Relaxed structures from a DFT study of interstitial Mo in GaAl7N8 (Cm)

They can include metastable forms and reference structures, such as a clean host or a free molecule. Learned potentials proposed many of the starting structures, and made any amorphous part.

A periodic cell (Al28Ga4MoN32, charge +6), relaxed in HSE06:
65
Lattice="-5.0094 -6.2314 -5.3961 5.0094 -6.2314 5.3961 -5.0098 -6.2314 5.3975" pbc="T T T"
Al -5.093 -7.744 -2.698
N -4.488 -9.291 -1.796
Al -2.637 -9.248 -1.771
N -4.513 -6.208 -1.783
Al -2.625 -6.181 -1.765
N -1.917 -9.445 -0.065
N -1.876 -2.986 -0.062
N -7.028 -9.342 -0.002
Ga -5.095 -9.338 0.033
Ga -0.109 -12.425 0.095
Al -0.037 -9.392 0.051
N -2.091 -6.213 0.133
N -6.871 -12.439 0.154
Al -4.971 -12.432 0.201
Al -2.439 -7.98 0.805
Al -1.689 -4.524 0.802
Al -2.56 -10.915 0.932
N 0.572 -10.877 0.935
N 0.512 -7.842 0.901
N 0.35 -4.593 0.885
N 0.582 -1.506 0.934
Al -7.556 -10.891 0.967
N -4.432 -10.853 0.976
N -4.373 -7.612 0.982
Al -3.313 -6.095 1.824
N -2.005 -7.688 2.645
N -1.972 -14.029 2.707
Al -5.112 -13.944 2.7
Al -5.089 -10.865 2.739
N -1.966 -10.864 2.706
Al -0.079 -10.896 2.716
Al -5.216 -7.863 2.672
Al -0.024 -7.852 2.66
N -1.997 -4.743 2.657
N -6.987 -13.986 2.768
N -6.979 -10.887 2.762
Al 0.05 -4.604 2.75
N -4.601 -6.146 3.427
N -4.505 -15.586 3.587
Al -2.524 -15.571 3.589
N -4.47 -12.439 3.559
Al -2.575 -12.445 3.552
N -4.464 -9.282 3.558
Al -2.588 -9.309 3.57
N 0.53 -9.349 3.594
Al 2.424 -9.347 3.605
Al 2.319 -6.313 3.651
N 0.352 -6.234 3.653
Al -1.746 -6.239 3.78
Ga -5.038 -12.549 5.345
Al -0.215 -12.505 5.299
Al -4.98 -9.15 5.311
N -2.072 -12.452 5.387
N -2.065 -9.31 5.402
Ga -0.123 -9.257 5.369
N 2.958 -6.227 5.387
Al -2.696 -10.882 6.175
Al -2.613 -14.026 6.274
Al 2.454 -7.795 6.324
N 0.378 -10.997 6.443
N 0.571 -7.797 6.366
Al -2.555 -7.741 6.359
N -2.064 -14.003 8.073
N -2.15 -10.899 8.075
Mo -0.271 -10.836 8.131

A periodic cell (Al28Ga4MoN32, charge +5, net moment 1 μB), relaxed in HSE06:
65
Lattice="-5.0094 -6.2314 -5.3961 5.0094 -6.2314 5.3961 -5.0098 -6.2314 5.3975" pbc="T T T"
Al -5.095 -7.737 -2.707
N -4.511 -9.283 -1.794
Al -2.662 -9.255 -1.771
N -4.507 -6.21 -1.782
Al -2.619 -6.189 -1.765
N -1.919 -9.428 -0.064
N -1.873 -2.992 -0.062
Ga -0.069 -12.429 0.019
N -7.022 -9.344 0.005
Ga -5.092 -9.327 0.044
N -6.88 -12.445 0.146
Al -0.03 -9.376 0.056
N -2.083 -6.216 0.123
Al -4.981 -12.443 0.182
Al -2.452 -7.956 0.829
Al -1.692 -4.533 0.807
Al -2.548 -10.919 0.921
N 0.57 -10.879 0.927
N 0.524 -7.835 0.919
N 0.341 -4.597 0.881
N 0.587 -1.508 0.931
Al -7.559 -10.894 0.962
N -4.427 -10.865 0.965
N -4.382 -7.624 0.974
Al -3.413 -6.022 1.829
N -1.969 -14.023 2.697
Al -5.096 -13.946 2.702
Al -5.082 -10.862 2.731
N -1.961 -10.873 2.7
Al -0.072 -10.902 2.707
Al -0.028 -7.86 2.679
Al -5.192 -7.827 2.692
N -1.98 -7.725 2.654
N -1.989 -4.738 2.656
N -6.979 -14.002 2.764
N -6.973 -10.894 2.756
Al 0.06 -4.615 2.754
N -4.554 -6.148 3.431
Al -2.514 -15.568 3.589
N -4.456 -15.541 3.618
N -4.468 -12.432 3.558
Al -2.573 -12.448 3.55
N 0.539 -9.361 3.597
Al 2.431 -9.35 3.602
N -4.459 -9.283 3.557
Al -2.577 -9.32 3.574
Al 2.315 -6.313 3.64
N 0.349 -6.243 3.654
Al -1.807 -6.25 3.763
Ga -5.038 -12.554 5.347
Al -0.211 -12.479 5.312
Al -4.976 -9.157 5.313
N -2.074 -12.459 5.38
N -2.06 -9.324 5.403
Ga -0.093 -9.322 5.399
N 2.973 -6.226 5.374
Al -2.698 -10.892 6.185
Al -2.602 -14.027 6.281
Al 2.458 -7.789 6.313
N 0.367 -10.994 6.434
Al -2.548 -7.757 6.354
N 0.571 -7.799 6.359
N -2.049 -14.008 8.077
N -2.246 -10.908 8.073
Mo -0.346 -10.752 8.191

A periodic cell (Al28Ga4MoN32, charge +4, net moment 2 μB), relaxed in HSE06:
65
Lattice="-5.0094 -6.2314 -5.3961 5.0094 -6.2314 5.3961 -5.0098 -6.2314 5.3975" pbc="T T T"
Al -4.977 -7.76 -2.739
Al -2.521 -6.212 -1.852
N -4.358 -9.29 -1.832
Al -2.475 -9.323 -1.836
N -4.406 -6.199 -1.85
N -1.811 -9.441 -0.081
N -1.791 -2.876 -0.145
Ga -9.977 -12.412 -0.001
Al -4.921 -12.434 0.045
N -6.913 -9.307 0
Ga -4.982 -9.325 -0.015
N -1.941 -6.302 0.017
N -6.811 -12.432 0.133
Al -2.323 -7.998 0.805
Mo -1.904 -4.513 0.821
Al -7.451 -10.858 0.947
N -4.348 -10.876 0.918
Al -2.461 -10.91 0.882
N 0.688 -10.858 0.891
N 0.618 -7.816 0.913
N -4.304 -7.643 0.929
N 0.415 -4.59 0.893
N 0.697 -1.513 0.892
Al -3.474 -6.18 1.75
N -1.931 -7.679 2.641
N -6.87 -13.998 2.73
Al -4.978 -13.986 2.688
N -1.863 -14.011 2.664
N -6.879 -10.866 2.749
Al -4.977 -10.879 2.692
N -1.86 -10.862 2.662
Al 0.029 -10.869 2.653
Al -5.076 -7.848 2.717
Al 0.031 -7.744 2.689
N -1.859 -4.696 2.783
Al 0.102 -4.645 2.785
N -4.293 -6.189 3.442
N -4.356 -12.433 3.524
Al -2.468 -12.427 3.529
N -4.35 -9.318 3.548
N 0.608 -9.313 3.545
Al 2.487 -9.284 3.509
N -4.381 -15.537 3.582
Al -2.499 -15.509 3.608
Al -2.464 -9.326 3.557
N 0.61 -6.216 3.615
Al 2.51 -6.209 3.573
Al -2.32 -6.235 3.829
Al -0.091 -12.416 5.246
Ga -4.909 -12.522 5.325
Al -4.857 -9.193 5.312
N 3.119 -6.192 5.345
Al -4.924 -15.593 5.374
N -1.951 -12.421 5.356
N -1.936 -9.321 5.379
Ga 0.038 -9.319 5.38
Al -2.498 -13.987 6.269
N 0.708 -10.971 6.328
Al -2.538 -10.87 6.255
Al -2.431 -7.768 6.348
N 0.653 -7.759 6.312
Al 2.525 -7.689 6.29
N -1.903 -13.972 8.046
N -1.944 -10.883 8.041
Al -0.084 -10.767 8.115

A periodic cell (Al28Ga4MoN32, charge +3, net moment 3 μB), relaxed in HSE06:
65
Lattice="-5.0094 -6.2314 -5.3961 5.0094 -6.2314 5.3961 -5.0098 -6.2314 5.3975" pbc="T T T"
Al -4.866 -7.589 -2.536
N -4.473 -9.345 -1.886
Al -2.531 -9.345 -1.77
Al -2.496 -6.166 -1.759
N -4.393 -6.106 -1.698
Al -5.09 -12.452 0.046
N -1.99 -12.474 0.027
Ga -0.052 -12.46 0.013
N -6.972 -12.428 -0.001
N -7.007 -9.345 0.021
Ga -5.074 -9.345 0.024
N -1.958 -9.345 0.016
Al -0.052 -9.345 0.041
N -1.99 -6.217 0.027
Ga -0.052 -6.231 0.012
N -2.208 -3.114 0.079
Al -7.557 -10.888 0.934
N -4.435 -10.936 0.901
Al -2.543 -10.904 0.893
N 0.576 -10.884 0.932
N -4.435 -7.754 0.901
Al -2.543 -7.786 0.893
N 0.576 -7.807 0.932
Al -2.738 -4.76 0.879
N 0.602 -4.634 0.973
N 0.602 -1.593 0.973
Mo -0.843 -3.114 1.604
N -1.901 -14.045 2.674
N -6.925 -10.88 2.72
Al -5.031 -10.901 2.687
N -1.899 -10.948 2.673
Al -0.017 -10.881 2.699
Al -5.031 -7.79 2.687
Al -0.017 -7.809 2.699
N -1.899 -7.742 2.673
N -1.901 -4.645 2.674
N -6.988 -13.995 2.765
Al -5.089 -14.012 2.775
Al 0.143 -4.87 2.86
Al -2.415 -9.345 3.421
N -4.327 -9.345 3.471
N -4.486 -15.577 3.63
N -4.424 -12.452 3.578
Al -2.536 -12.455 3.599
N 0.543 -9.345 3.584
Al 2.472 -9.345 3.621
Al 2.513 -6.293 3.638
N -4.424 -6.238 3.578
Al -2.536 -6.235 3.599
Al -2.622 -15.577 3.685
N 0.616 -6.353 3.699
Al -4.124 -9.345 5.243
N -1.963 -12.494 5.395
Al -0.081 -12.47 5.442
N -2.163 -9.345 5.378
Ga -0.063 -9.345 5.401
Al -2.548 -14.034 6.33
Al 2.272 -7.698 6.275
Al -2.448 -10.989 6.369
N 0.42 -10.936 6.372
N 0.42 -7.754 6.372
Al -2.448 -7.701 6.369
N -1.915 -14.042 8.116
N -1.978 -10.927 8.161
Al -0.08 -10.91 8.171

A periodic cell (Al28Ga4MoN32, charge +2, net moment 2 μB), relaxed in HSE06:
65
Lattice="-5.0094 -6.2314 -5.3961 5.0094 -6.2314 5.3961 -5.0098 -6.2314 5.3975" pbc="T T T"
Al -4.918 -7.572 -2.571
N -4.479 -9.345 -1.902
Al -2.542 -9.345 -1.783
Al -2.501 -6.175 -1.763
N -4.396 -6.11 -1.7
N -1.991 -12.466 0.025
Ga -0.048 -12.454 0.019
N -6.964 -12.425 -0.002
Al -5.084 -12.449 0.044
N -7.003 -9.345 0.01
Ga -5.068 -9.345 0.005
N -1.958 -9.345 0.006
Al -0.048 -9.345 0.026
N -1.991 -6.225 0.025
Ga -0.048 -6.237 0.019
N -2.234 -3.114 0.072
Al -7.554 -10.886 0.926
N -4.432 -10.931 0.907
Al -2.539 -10.898 0.897
N 0.578 -10.868 0.932
N -4.431 -7.759 0.907
Al -2.539 -7.793 0.897
N 0.578 -7.822 0.932
Al -2.715 -4.756 0.892
N 0.637 -4.695 0.983
N 0.637 -1.533 0.983
Mo -0.826 -3.114 1.576
N -1.919 -14.008 2.69
N -6.931 -10.878 2.718
Al -5.035 -10.896 2.693
N -1.905 -10.936 2.68
Al -0.022 -10.88 2.701
Al -5.035 -7.795 2.693
N -1.905 -7.754 2.68
Al -0.022 -7.811 2.701
N -1.92 -4.681 2.69
N -6.97 -13.997 2.766
Al -5.077 -14.014 2.774
Al 0.091 -4.887 2.825
N -4.335 -9.345 3.49
Al -2.43 -9.345 3.451
N -4.464 -15.577 3.625
Al -2.583 -15.576 3.644
Al -2.537 -12.457 3.599
N -4.428 -12.447 3.58
N 0.537 -9.345 3.583
Al 2.463 -9.345 3.63
Al 2.508 -6.284 3.634
N -4.428 -6.244 3.58
Al -2.537 -6.233 3.599
N 0.614 -6.349 3.696
Al -4.188 -9.345 5.284
N -1.955 -12.496 5.394
Al -0.075 -12.473 5.44
N -2.166 -9.345 5.391
Ga -0.049 -9.345 5.412
Al -2.544 -14.036 6.322
Al 2.294 -7.703 6.288
Al -2.453 -10.995 6.37
N 0.433 -10.945 6.373
Al -2.453 -7.695 6.37
N 0.433 -7.745 6.373
N -1.922 -14.043 8.114
N -1.961 -10.925 8.162
Al -0.068 -10.908 8.17

A periodic cell (Al28Ga4MoN32, charge +1, net moment 1 μB), relaxed in HSE06:
65
Lattice="-5.0094 -6.2314 -5.3961 5.0094 -6.2314 5.3961 -5.0098 -6.2314 5.3975" pbc="T T T"
Al -4.939 -7.597 -2.582
N -4.457 -9.345 -1.865
Al -2.538 -9.345 -1.777
Al -2.504 -6.182 -1.765
N -4.4 -6.122 -1.714
Al -5.069 -12.453 0.041
N -1.989 -12.461 0.022
Ga -0.048 -12.46 0.017
N -6.952 -12.432 0.006
N -7.001 -9.345 0.012
Ga -5.064 -9.345 0.004
N -1.954 -9.345 0.017
Al -0.044 -9.345 0.025
N -1.989 -6.229 0.022
Ga -0.048 -6.23 0.017
N -2.294 -3.114 0.015
Al -7.555 -10.89 0.918
N -4.434 -10.93 0.914
Al -2.543 -10.904 0.902
N 0.576 -10.869 0.927
N -4.434 -7.761 0.914
Al -2.543 -7.786 0.902
N 0.576 -7.821 0.927
Al -2.664 -4.722 0.886
N 0.652 -4.715 0.972
N 0.652 -1.512 0.972
Mo -0.843 -3.114 1.634
N -1.953 -13.978 2.724
N -6.935 -10.887 2.706
Al -5.04 -10.897 2.696
N -1.911 -10.927 2.684
Al -0.029 -10.886 2.695
Al -5.04 -7.793 2.696
N -1.911 -7.763 2.684
Al -0.029 -7.804 2.695
N -1.953 -4.712 2.724
N -6.954 -14.002 2.765
Al -5.059 -14.01 2.764
Al 0.07 -4.862 2.814
N -4.346 -9.345 3.494
Al -2.438 -9.345 3.481
N -4.466 -15.577 3.625
Al -2.579 -15.577 3.639
N -4.434 -12.442 3.582
Al -2.544 -12.448 3.608
N 0.52 -9.345 3.561
Al 2.448 -9.345 3.61
Al 2.505 -6.277 3.631
N -4.435 -6.248 3.582
Al -2.544 -6.243 3.608
N 0.609 -6.337 3.682
Al -4.242 -9.345 5.3
N -1.943 -12.49 5.402
Al -0.06 -12.469 5.438
N -2.157 -9.345 5.398
Ga -0.002 -9.345 5.41
Al -2.545 -14.032 6.314
Al 2.346 -7.737 6.282
Al -2.457 -10.984 6.369
N 0.457 -10.949 6.369
Al -2.457 -7.706 6.368
N 0.457 -7.741 6.369
N -1.925 -14.035 8.102
N -1.945 -10.92 8.161
Al -0.05 -10.912 8.16

A periodic cell (Al28Ga4MoN32), relaxed in HSE06:
65
Lattice="-5.0094 -6.2314 -5.3961 5.0094 -6.2314 5.3961 -5.0098 -6.2314 5.3975" pbc="T T T"
Al -4.972 -7.796 -2.659
Al -2.402 -3.336 -1.956
N -4.393 -9.346 -1.825
Al -2.508 -9.323 -1.789
Al -2.533 -6.267 -1.795
N -4.424 -6.244 -1.792
N -7 -9.368 0.043
Ga -5.048 -9.35 0.001
N -1.934 -9.354 0.009
Al -0.027 -9.362 0.027
N -1.996 -6.231 0.007
Ga -0.045 -6.215 0.036
N -1.948 -3.123 0.001
Al -0.04 -3.11 -0.017
Al -7.553 -10.957 0.879
N -4.422 -10.928 0.896
Al -2.548 -10.913 0.893
N 0.571 -10.932 0.877
N -4.435 -7.755 0.912
Al -2.54 -7.798 0.898
N 0.564 -7.814 0.911
Al -2.552 -4.66 0.895
N 0.577 -4.607 0.91
N 0.57 -1.594 0.921
N -6.843 -11.059 2.625
N -6.942 -14.026 2.707
Al -4.967 -10.964 2.677
Al -0.041 -10.971 2.654
N -1.952 -10.928 2.696
Al -5.051 -7.79 2.682
N -1.944 -7.805 2.686
Al -0.055 -7.813 2.692
N -1.957 -4.654 2.698
Al -0.049 -4.63 2.681
Al -5.036 -14.012 2.779
N -1.835 -14.033 2.867
N 0.701 -9.492 3.339
N -4.428 -6.232 3.525
N 0.596 -6.106 3.506
Al 2.533 -6.022 3.463
N -4.428 -15.578 3.641
N -4.394 -12.463 3.631
N -4.471 -9.356 3.574
Al -2.556 -9.352 3.566
Al -2.517 -6.241 3.573
Al -2.54 -15.595 3.652
Al -2.514 -12.459 3.657
Mo 1.589 -7.832 4.506
N -1.933 -12.451 5.44
Al -0.027 -12.452 5.399
N -2.005 -9.337 5.364
Ga -0.075 -9.318 5.366
N -1.944 -6.257 5.369
Ga 4.962 -6.258 5.355
Al -0.051 -6.242 5.402
N 2.994 -6.245 5.382
Al -2.562 -14.021 6.31
Al -2.54 -10.879 6.277
N 0.577 -10.912 6.288
Al -2.532 -7.788 6.299
N 0.689 -7.658 6.535
Al 2.588 -7.777 6.565
N -1.853 -10.789 8.03
N -1.958 -14.019 8.102
Al 0.029 -10.862 8.073

A periodic cell (Al28Ga4MoN32, charge -1, net moment 1 μB), relaxed in HSE06:
65
Lattice="-5.0094 -6.2314 -5.3961 5.0094 -6.2314 5.3961 -5.0098 -6.2314 5.3975" pbc="T T T"
Al -5 -7.785 -2.727
N -4.471 -6.241 -1.868
Al -2.565 -6.222 -1.854
Al -2.438 -9.311 -1.774
Al -2.438 -3.164 -1.781
N -4.318 -9.222 -1.742
N -1.902 -9.364 0.017
N -6.986 -9.338 -0.008
Ga -5.06 -9.333 0.033
Al 0 -9.314 0.039
N -2.492 -6.266 -0.029
Al -4.81 -6.243 0.025
Al -0.005 -3.156 0.008
N -1.91 -3.101 0.019
Al -7.539 -10.903 0.865
N -4.404 -10.933 0.868
Al -2.509 -10.909 0.904
N 0.598 -10.896 0.892
Al -2.591 -7.861 0.91
Al -2.567 -4.642 0.9
N 0.614 -1.592 0.896
N -4.465 -7.823 1.003
N 0.66 -7.956 1.057
N 0.711 -4.523 1.055
Mo -0.776 -6.257 1.635
N -6.917 -10.913 2.632
Al -5.007 -10.894 2.65
N -1.866 -14.054 2.679
N -6.88 -14.003 2.683
Al -4.981 -14.034 2.652
N -1.872 -10.891 2.684
Al 0.006 -10.929 2.67
Al -5.032 -7.793 2.746
Al 0.109 -8.026 2.815
N -1.863 -7.872 2.75
N -1.871 -4.606 2.759
Al 0.092 -4.472 2.824
N -4.194 -12.492 3.297
N -4.431 -15.555 3.619
Al -2.528 -15.555 3.601
Al -2.354 -12.478 3.585
Al -2.516 -9.377 3.604
N -4.406 -9.347 3.591
N -4.382 -6.235 3.571
Al -2.498 -6.242 3.597
N 0.564 -6.245 3.565
Al 2.482 -6.238 3.601
N 0.692 -9.5 3.665
Ga -5.036 -12.072 4.91
N -1.845 -12.467 5.412
N -1.957 -9.357 5.401
Ga -0.028 -9.378 5.437
N -1.914 -6.239 5.391
Al -0.018 -6.237 5.38
N 3.039 -6.236 5.399
Ga 4.993 -6.244 5.397
Al -2.513 -14.003 6.322
Al -2.45 -10.926 6.336
Al -2.508 -7.796 6.288
N 0.607 -7.771 6.267
Al 2.5 -7.793 6.3
N 0.563 -10.893 6.409
N -1.912 -14.026 8.144
N -1.896 -10.906 8.155
Al -0.009 -10.899 8.159

A periodic cell (Al28Ga4MoN32, charge -2), relaxed in HSE06:
65
Lattice="-5.0094 -6.2314 -5.3961 5.0094 -6.2314 5.3961 -5.0098 -6.2314 5.3975" pbc="T T T"
Al -4.982 -7.793 -2.735
N -4.45 -6.244 -1.883
Al -2.53 -6.19 -1.859
Al -2.435 -9.305 -1.77
Al -2.439 -3.164 -1.787
N -4.312 -9.225 -1.728
N -1.974 -12.463 0.009
N -1.907 -9.368 0.024
N -6.988 -9.326 -0.024
Ga -5.062 -9.344 0.047
Al -0.005 -9.309 0.039
N -2.523 -6.282 -0.02
Al -4.766 -6.247 0.018
N -1.937 -3.075 0.022
Ga -0.019 -0.032 -0.006
Al -7.56 -10.896 0.826
N -4.416 -10.937 0.901
Al -2.52 -10.912 0.924
N 0.58 -10.904 0.871
Al -2.591 -7.867 0.929
Al -2.547 -4.643 0.899
N 0.611 -1.617 0.88
N -4.468 -7.83 0.999
N 0.662 -7.971 1.072
N 0.721 -4.536 1.085
Mo -0.774 -6.271 1.637
N -6.966 -10.88 2.567
N -1.841 -14.057 2.676
N -6.877 -13.999 2.679
Al -4.97 -14.025 2.664
Al -5.035 -10.906 2.722
N -1.859 -10.898 2.692
Al 0.018 -10.934 2.662
Al -5.029 -7.783 2.737
Al 0.111 -8.03 2.825
N -1.847 -7.893 2.758
N -1.86 -4.596 2.764
Al 0.094 -4.473 2.832
N -4.157 -12.531 3.303
N -4.428 -15.559 3.619
Al -2.523 -15.546 3.591
Al -2.355 -12.489 3.597
Al -2.51 -9.382 3.605
N -4.376 -9.3 3.565
N -4.376 -6.23 3.565
Al -2.486 -6.249 3.573
N 0.569 -6.247 3.585
Al 2.481 -6.234 3.608
N 0.691 -9.505 3.67
Ga -5.171 -11.937 4.858
N -1.819 -12.469 5.42
Al -5.034 -9.447 5.365
N -1.951 -9.368 5.406
Ga -0.024 -9.384 5.441
N -1.92 -6.243 5.378
Al -0.022 -6.234 5.398
Al -2.519 -13.997 6.318
Al -2.454 -10.938 6.339
Al -2.513 -7.804 6.282
N 0.596 -7.775 6.269
Al 2.49 -7.782 6.312
N 0.576 -10.891 6.414
N -1.911 -14.016 8.145
N -1.886 -10.905 8.162
Al -0.002 -10.897 8.158

A periodic cell (Al28Ga4MoN32, charge -4), relaxed in HSE06:
65
Lattice="-5.0094 -6.2314 -5.3961 5.0094 -6.2314 5.3961 -5.0098 -6.2314 5.3975" pbc="T T T"
Ga -4.956 -6.315 -5.323
Al -5 -8.02 -2.586
Al -2.457 -3.129 -1.87
N -3.992 -9.461 -1.81
Al -2.12 -9.379 -1.771
N -4.426 -6.326 -1.814
Al -2.551 -6.204 -1.829
Mo -6.179 -9.94 -1.483
Al -5.133 -12.09 -0.216
N -1.923 -3.105 -0.056
Al -5.005 -6.358 -0.041
N -1.932 -6.155 -0.014
N -1.764 -9.336 0.133
Al -0.011 -3.184 0.07
Ga -4.716 -9.31 0.203
Al -7.476 -10.892 0.739
Al -2.616 -4.617 0.867
N 0.592 -10.978 0.995
Al -2.333 -10.922 0.953
N -4.165 -7.654 1.044
Al -2.319 -7.741 0.967
N 0.541 -7.717 1.001
N 0.555 -1.693 0.993
N -4.148 -11.006 1.072
Al -5.192 -13.841 2.536
N -2.026 -13.985 2.64
N -6.88 -10.902 2.635
N -7.001 -13.934 2.681
Al 0.036 -10.965 2.745
Al -4.968 -10.896 2.702
Al -4.922 -7.814 2.728
Al 0.432 -4.826 2.651
N -2.864 -4.465 2.657
N -1.834 -10.878 2.791
Al 0.054 -7.772 2.764
N -1.834 -7.725 2.792
Al -3.205 -15.254 3.367
N -4.992 -15.444 3.491
N 0.665 -9.379 3.524
N -4.405 -12.466 3.56
Al -2.498 -12.447 3.577
N -4.388 -9.368 3.645
Al -2.485 -9.308 3.624
N 0.896 -6.393 3.614
N -4.413 -6.314 3.649
Al 2.714 -6.313 3.571
Al -2.44 -6.069 3.647
N -2.868 -15.514 5.173
N -1.885 -12.539 5.352
Ga -5.004 -12.439 5.39
N -1.938 -9.351 5.404
Ga -0.009 -9.286 5.352
N 3.15 -6.245 5.393
Al -4.817 -15.577 5.46
N -2.005 -6.379 5.478
N 0.487 -10.968 6.109
Al -2.548 -14.056 6.221
N -4.204 -10.925 6.207
N 0.578 -7.702 6.245
Al 2.453 -7.748 6.233
Al -2.337 -10.961 6.257
Al -2.592 -7.859 6.341
N -1.796 -14.109 7.982
N -1.771 -11.024 8.034
Al 0.191 -10.97 8.019

A periodic cell (Al28Ga4MoN32, charge -3, net moment 1 μB), relaxed in HSE06:
65
Lattice="-5.0094 -6.2314 -5.3961 5.0094 -6.2314 5.3961 -5.0098 -6.2314 5.3975" pbc="T T T"
Al -4.936 -7.787 -2.74
N -4.42 -6.233 -1.886
Al -2.447 -9.311 -1.784
Al -2.428 -6.222 -1.827
Al -2.45 -3.15 -1.787
N -4.317 -9.225 -1.715
Al -5.03 -12.464 0.018
N -1.98 -12.464 0.019
N -1.925 -9.369 0.022
N -6.982 -9.312 -0.022
Al -0.02 -9.235 0.013
Al -4.706 -6.234 0.037
N -2.625 -6.237 0.049
Al -0.022 -3.245 0
N -1.928 -3.095 0.021
Ga -5.062 -9.339 0.051
Al -7.561 -10.879 0.828
N 0.583 -10.871 0.849
N -4.428 -10.923 0.894
Al -2.528 -10.916 0.942
Al -2.591 -7.856 0.931
Al -2.587 -4.614 0.928
N 0.588 -1.605 0.851
N -4.475 -7.847 1.024
N 0.697 -7.961 1.109
N 0.701 -4.518 1.104
Mo -0.793 -6.24 1.622
N -6.953 -14.061 2.589
N -6.969 -10.852 2.571
N -1.79 -14.068 2.677
Al -5.02 -13.97 2.734
Al -5.032 -10.952 2.735
N -1.792 -10.862 2.679
Al 0.073 -10.912 2.656
Al 0.09 -8.007 2.839
N -1.872 -7.891 2.771
Al -5.022 -7.805 2.763
N -1.871 -4.579 2.77
Al 0.09 -4.463 2.836
N -3.996 -12.468 3.15
N -4.414 -15.559 3.605
Al -2.521 -15.526 3.594
Al -2.26 -12.466 3.577
N -4.408 -9.359 3.597
Al -2.521 -9.403 3.598
N -4.383 -6.232 3.567
Al -2.489 -6.235 3.569
N 0.57 -6.234 3.596
Al 2.479 -6.232 3.618
N 0.69 -9.475 3.685
Ga -5.244 -12.405 4.718
N -1.797 -12.465 5.424
N -1.971 -9.384 5.381
Ga -0.051 -9.36 5.45
N -1.924 -6.234 5.373
Ga 4.983 -6.239 5.392
Al -2.545 -7.817 6.235
Al -2.491 -13.987 6.329
Al -2.484 -10.943 6.331
N 0.582 -7.775 6.29
Al 2.482 -7.781 6.337
N 0.537 -10.852 6.424
N -1.896 -14.008 8.162
N -1.894 -10.916 8.164
Al -0.011 -10.888 8.163

A periodic cell (Al28Ga4MoN32, charge +4), relaxed in HSE06:
65
Lattice="-5.0094 -6.2314 -5.3961 5.0094 -6.2314 5.3961 -5.0098 -6.2314 5.3975" pbc="T T T"
Al -5.055 -7.791 -2.679
N -4.326 -9.407 -1.892
N -4.381 -6.276 -1.851
Al -2.507 -6.238 -1.82
Al -2.346 -9.319 -1.568
Al -0.231 -3.007 -0.18
Al -4.863 -6.42 -0.086
Al -4.969 -12.45 0.042
N -1.941 -12.483 0.025
Ga -0.011 -12.457 0.024
N -6.868 -12.381 -0.024
N -6.94 -9.352 0.002
Ga -0.088 -6.354 -0.038
N -2.026 -6.262 0.017
N -2.05 -3.122 -0.005
Ga -5.008 -9.4 0.062
N -1.837 -9.368 0.15
Al 0.053 -9.366 0.092
N -4.362 -10.953 0.947
Al -7.498 -10.885 0.926
N -4.346 -7.843 0.935
Al -2.573 -4.7 0.903
N 0.684 -1.712 0.94
Al -2.478 -10.934 0.984
N 0.634 -10.921 0.955
Al -2.478 -7.824 0.996
N 0.629 -7.801 0.957
N 0.326 -4.649 0.953
N -6.931 -14.076 2.705
Al -5.007 -14.034 2.74
N -1.914 -14.048 2.701
N -6.899 -10.922 2.711
Al -5.007 -10.93 2.711
Al -0.012 -10.935 2.721
Al -5.024 -7.805 2.682
Al -0.013 -7.804 2.723
N -2.051 -4.684 2.719
N -1.903 -10.923 2.774
N -1.905 -7.804 2.777
Al -0.236 -4.791 2.936
N 0.599 -9.367 3.546
Al 2.477 -9.359 3.543
Al -2.549 -15.554 3.632
N -4.398 -12.477 3.601
Al -2.49 -12.487 3.623
N -4.441 -9.358 3.589
Al -2.539 -9.37 3.623
N -4.422 -6.276 3.601
Al -2.548 -6.271 3.626
N 0.586 -6.262 3.639
Al 2.485 -6.252 3.617
N -4.442 -15.567 3.665
N -1.767 -12.586 5.353
Ga 0.108 -9.26 5.354
N -1.957 -9.348 5.486
Al -1.519 -11.053 6.237
Al -2.482 -14.021 6.315
N 0.435 -10.985 6.32
Al 2.467 -7.779 6.333
Al -2.362 -7.619 6.266
N 0.582 -7.749 6.361
Mo -3.446 -9.815 6.971
N -1.904 -14.012 8.108
N -1.898 -10.858 8.111
Al 0.095 -10.906 8.23

A periodic cell (Al28Ga4MoN32, charge +3, net moment 3 μB), relaxed in HSE06:
65
Lattice="-5.0094 -6.2314 -5.3961 5.0094 -6.2314 5.3961 -5.0098 -6.2314 5.3975" pbc="T T T"
Al -4.904 -7.594 -2.565
N -4.486 -9.345 -1.904
Al -2.54 -9.345 -1.78
Al -2.504 -6.178 -1.762
N -4.401 -6.121 -1.704
N -1.983 -12.459 0.022
N -6.968 -12.427 0.004
Al -5.086 -12.447 0.042
Ga -0.044 -12.45 0.015
N -7.002 -9.345 0.019
Ga -5.07 -9.345 0.013
N -1.957 -9.345 0.007
Al -0.048 -9.345 0.035
N -1.983 -6.231 0.022
Ga -0.044 -6.241 0.015
N -2.183 -3.114 0.101
Al -7.553 -10.884 0.935
N -4.434 -10.933 0.906
Al -2.542 -10.893 0.895
N 0.58 -10.876 0.936
N -4.434 -7.757 0.906
Al -2.542 -7.797 0.895
N 0.58 -7.814 0.936
Al -2.729 -4.809 0.905
N 0.611 -4.649 0.977
N 0.611 -1.579 0.977
Mo -0.882 -3.114 1.521
N -1.909 -14.037 2.683
N -6.927 -10.878 2.731
Al -5.029 -10.898 2.693
N -1.899 -10.942 2.675
Al -0.018 -10.884 2.703
Al -5.029 -7.793 2.693
Al -0.018 -7.806 2.703
N -1.899 -7.748 2.675
N -1.909 -4.653 2.683
N -6.978 -13.997 2.761
Al -5.083 -14.015 2.775
Al 0.105 -4.865 2.832
Al -2.422 -9.345 3.431
N -4.329 -9.345 3.485
N -4.476 -15.577 3.628
N -4.421 -12.452 3.579
Al -2.533 -12.451 3.606
N 0.543 -9.345 3.594
Al 2.45 -9.345 3.607
Al 2.505 -6.281 3.634
N -4.421 -6.239 3.579
Al -2.533 -6.239 3.605
Al -2.607 -15.577 3.672
N 0.609 -6.338 3.692
Al -4.13 -9.345 5.264
N -1.958 -12.495 5.4
Al -0.077 -12.475 5.438
N -2.156 -9.345 5.384
Ga -0.077 -9.345 5.408
Al -2.544 -14.038 6.331
Al 2.28 -7.649 6.301
Al -2.452 -10.992 6.371
N 0.436 -10.936 6.368
N 0.436 -7.754 6.368
Al -2.452 -7.698 6.371
N -1.918 -14.044 8.127
N -1.969 -10.925 8.158
Al -0.074 -10.907 8.171
